Computed properties of Hf3Pt2NiAl3 (P-62m)

The starting structure is a guess, made by putting other elements into another crystal's structure, and relaxing or resizing it with learned potentials.

Our DFT code relaxed the cell in r2SCAN, with our DFT code's soft PAW datasets, plane waves to 500 eV, Gaussian smearing of 0.1 eV. A copy was also relaxed with the hybrid HSE06 (our DFT code) and PBEsol (our DFT code).

Computing times, on virtual CPUs of a shared AMD EPYC server
Method | k-points | One run
r2SCAN (our DFT code) | 5×5×9 | 62 s on 1 CPU
r2SCAN (VASP) | 5×5×9 | not given
PBEsol (our DFT code) | 5×5×9 | 42 s on 1 CPU
r2SCAN (our DFT code, second run) | 5×5×9 | 34 s on 1 CPU
OFR2 (VASP) | 5×5×9 | not given
HSE06 (our DFT code) | 5×5×9 | 78 s on 6 CPUs
One run is the wall time to compute the 9-atom cell from scratch, at fixed geometry with those k-points, plus any analysis of its bands, orbitals and charges, which differs between methods.

The properties listed below are for a state with no moment on Ni. HSE06 tends to make a metal's bands too wide and its moments too large, so a GGA is often nearer to measurement. The density of states is a broadened average over interpolated bands, and can be 20% or more from the value at the Fermi level itself.

data_Hf3Pt2NiAl3
_symmetry_space_group_name_H-M 'P-62m'
_symmetry_Int_Tables_number 189
_cell_length_a 7.049
_cell_length_b 7.049
_cell_length_c 3.504
_cell_angle_alpha 90
_cell_angle_beta 90
_cell_angle_gamma 120
loop_
_atom_site_label
_atom_site_fract_x
_atom_site_fract_y
_atom_site_fract_z
Al1 0 0.244 0.5
Ni1 0 0 0
Hf1 0 0.6032 0
Pt1 0.3333 0.6667 0.5

At 0 K, PBEsol finds no imaginary vibration at the zone centre, though the machine-learned potential PET-OMat-S finds it unstable, with imaginary vibration in a supercell of 36 atoms (down to 33i cm⁻¹).

Formation energy (eV/atom): r2SCAN gives −0.967, HSE06 gives −1.017, PBEsol gives −0.905
Volume per atom (Å³): r2SCAN gives 16.75, HSE06 gives 16.80, PBEsol gives 16.53
Bulk modulus (GPa): r2SCAN gives 170, HSE06 gives 168, PBEsol gives 169
Density of states within 0.4 eV of E_F (states/eV per atom): r2SCAN gives 0.32, HSE06 gives 0.23, PBEsol gives 0.37
Shear modulus (GPa): r2SCAN gives 86, HSE06 gives 93, PBEsol gives 83
Debye temperature from elasticity (K): r2SCAN gives 351, HSE06 gives 364, PBEsol gives 344

It has no band gap in r2SCAN. It has none in HSE06 either.